Relaxed structures from a DFT study of W on Pt's site at the coherent twin boundary on (111) in Pt (Fm-3m)

They can include metastable forms and reference structures, such as a clean host or a free molecule. Learned potentials proposed many of the starting structures, and made any amorphous part.

A guest at one site (Pt191W), relaxed in r2SCAN:
192
Lattice="8.3613 -4.8274 0 0 9.6548 0 0 0 36.4897" pbc="T T T"
Pt 5.539 -3.198 2.247
Pt 1.367 -0.789 2.19
Pt 4.162 -0.785 2.232
Pt 6.96 -0.83 2.232
Pt 0 1.579 2.19
Pt 2.822 1.629 2.247
Pt 5.6 1.615 2.232
Pt 1.401 3.997 2.232
Pt 4.199 4.042 2.232
Pt 6.994 4.038 2.19
Pt 0 6.396 2.247
Pt 2.761 6.443 2.232
Pt 6.964 -4.021 4.486
Pt 2.781 -1.606 4.507
Pt 5.563 -1.605 4.519
Pt 1.397 0.807 4.486
Pt 4.19 0.812 4.519
Pt 6.97 0.792 4.519
Pt 0 3.211 4.507
Pt 2.799 3.223 4.519
Pt 5.58 3.222 4.507
Pt 1.392 5.62 4.519
Pt 4.171 5.64 4.519
Pt 0 8.042 4.486
Pt 4.185 -2.416 6.798
Pt 6.97 -2.414 6.777
Pt 0 0 6.762
Pt 2.785 -0.002 6.777
Pt 5.574 0 6.791
Pt 1.391 2.413 6.777
Pt 4.176 2.411 6.798
Pt 6.967 2.416 6.777
Pt 0 4.833 6.798
Pt 2.787 4.827 6.791
Pt 5.576 4.825 6.777
Pt 1.394 7.244 6.777
Pt 5.578 -3.22 9.087
Pt 1.394 -0.805 9.077
Pt 4.182 -0.806 9.089
Pt 6.969 -0.803 9.089
Pt 0 1.609 9.077
Pt 2.784 1.607 9.087
Pt 5.572 1.609 9.089
Pt 1.393 4.025 9.089
Pt 4.179 4.021 9.089
Pt 6.968 4.023 9.077
Pt 0 6.44 9.087
Pt 2.789 6.436 9.089
Pt 4.181 -2.414 11.39
Pt 6.969 -2.415 11.385
Pt 0 0 11.38
Pt 2.786 0 11.385
Pt 5.574 0 11.39
Pt 1.393 2.413 11.385
Pt 4.18 2.414 11.39
Pt 6.968 2.415 11.385
Pt 0 4.828 11.39
Pt 2.787 4.827 11.39
Pt 5.575 4.827 11.385
Pt 1.393 7.242 11.385
Pt 6.968 -4.023 13.656
Pt 2.787 -1.609 13.657
Pt 5.575 -1.609 13.659
Pt 1.393 0.804 13.656
Pt 4.18 0.804 13.659
Pt 6.968 0.805 13.659
Pt 0 3.218 13.657
Pt 2.787 3.218 13.659
Pt 5.575 3.219 13.657
Pt 1.393 5.633 13.659
Pt 4.181 5.632 13.659
Pt 0 8.046 13.656
Pt 5.575 -3.218 15.932
Pt 1.393 -0.804 15.931
Pt 4.181 -0.805 15.932
Pt 6.968 -0.805 15.932
Pt 0 1.609 15.931
Pt 2.787 1.609 15.932
Pt 5.574 1.609 15.932
Pt 1.393 4.023 15.932
Pt 4.181 4.023 15.932
Pt 6.968 4.023 15.931
Pt 0 6.437 15.932
Pt 2.787 6.437 15.932
Pt 4.181 -2.414 18.208
Pt 6.968 -2.414 18.208
Pt 0 0 18.208
Pt 2.787 0 18.208
Pt 5.574 0 18.208
Pt 1.393 2.413 18.208
Pt 4.181 2.414 18.208
Pt 6.968 2.414 18.208
Pt 0 4.827 18.208
Pt 2.787 4.827 18.208
Pt 5.574 4.827 18.208
Pt 1.393 7.241 18.208
Pt 6.968 -4.023 20.485
Pt 2.787 -1.609 20.484
Pt 5.574 -1.609 20.483
Pt 1.393 0.804 20.485
Pt 4.181 0.805 20.483
Pt 6.968 0.805 20.483
Pt 0 3.218 20.484
Pt 2.787 3.218 20.483
Pt 5.575 3.218 20.484
Pt 1.393 5.632 20.483
Pt 4.181 5.632 20.483
Pt 0 8.046 20.485
Pt 5.575 -3.219 22.758
Pt 1.393 -0.804 22.76
Pt 4.18 -0.804 22.757
Pt 6.968 -0.805 22.757
Pt 0 1.608 22.76
Pt 2.787 1.609 22.758
Pt 5.575 1.61 22.757
Pt 1.393 4.022 22.757
Pt 4.181 4.023 22.757
Pt 6.968 4.023 22.76
Pt 0 6.437 22.758
Pt 2.787 6.437 22.757
Pt 4.18 -2.414 25.026
Pt 6.968 -2.415 25.03
Pt 0 0 25.035
Pt 2.786 0 25.03
Pt 5.574 0 25.025
Pt 1.393 2.413 25.03
Pt 4.181 2.414 25.026
Pt 6.969 2.415 25.03
Pt 0 4.827 25.026
Pt 2.787 4.827 25.025
Pt 5.575 4.828 25.03
Pt 1.393 7.242 25.03
Pt 6.968 -4.023 27.338
Pt 2.784 -1.607 27.329
Pt 5.572 -1.609 27.326
Pt 1.394 0.805 27.338
Pt 4.182 0.806 27.326
Pt 6.969 0.803 27.326
Pt 0 3.214 27.329
Pt 2.789 3.218 27.326
Pt 5.578 3.22 27.329
Pt 1.393 5.63 27.326
Pt 4.179 5.634 27.326
Pt 0 8.046 27.338
Pt 4.176 -2.411 29.618
Pt 6.967 -2.416 29.638
Pt 2.785 0.002 29.638
Pt 5.574 0 29.625
Pt 1.394 2.411 29.638
Pt 4.185 2.416 29.618
Pt 6.97 2.414 29.638
Pt 0 4.822 29.618
Pt 2.787 4.827 29.625
Pt 5.576 4.829 29.638
Pt 1.391 7.242 29.638
Pt 0 0 29.654
Pt 5.58 -3.222 31.908
Pt 1.397 -0.807 31.929
Pt 4.19 -0.812 31.896
Pt 6.97 -0.792 31.896
Pt 0 1.613 31.929
Pt 2.781 1.606 31.908
Pt 5.563 1.605 31.896
Pt 1.392 4.035 31.896
Pt 4.171 4.015 31.896
Pt 6.964 4.021 31.929
Pt 0 6.443 31.908
Pt 2.799 6.432 31.896
Pt 6.994 -4.038 34.225
Pt 2.822 -1.629 34.169
Pt 5.6 -1.615 34.183
Pt 1.367 0.789 34.225
Pt 4.162 0.785 34.183
Pt 6.96 0.83 34.183
Pt 2.761 3.212 34.183
Pt 5.539 3.198 34.169
Pt 0 3.258 34.169
Pt 4.199 5.613 34.183
Pt 1.401 5.658 34.183
Pt 0 8.076 34.225
Pt 6.991 -2.453 36.453
Pt 4.181 -2.414 36.453
W 0 0 36.453
Pt 2.741 0 36.453
Pt 5.574 0 36.453
Pt 1.371 2.374 36.453
Pt 4.181 2.414 36.453
Pt 6.991 2.453 36.453
Pt 0 4.827 36.453
Pt 2.787 4.827 36.453
Pt 5.62 4.827 36.453
Pt 1.371 7.281 36.453
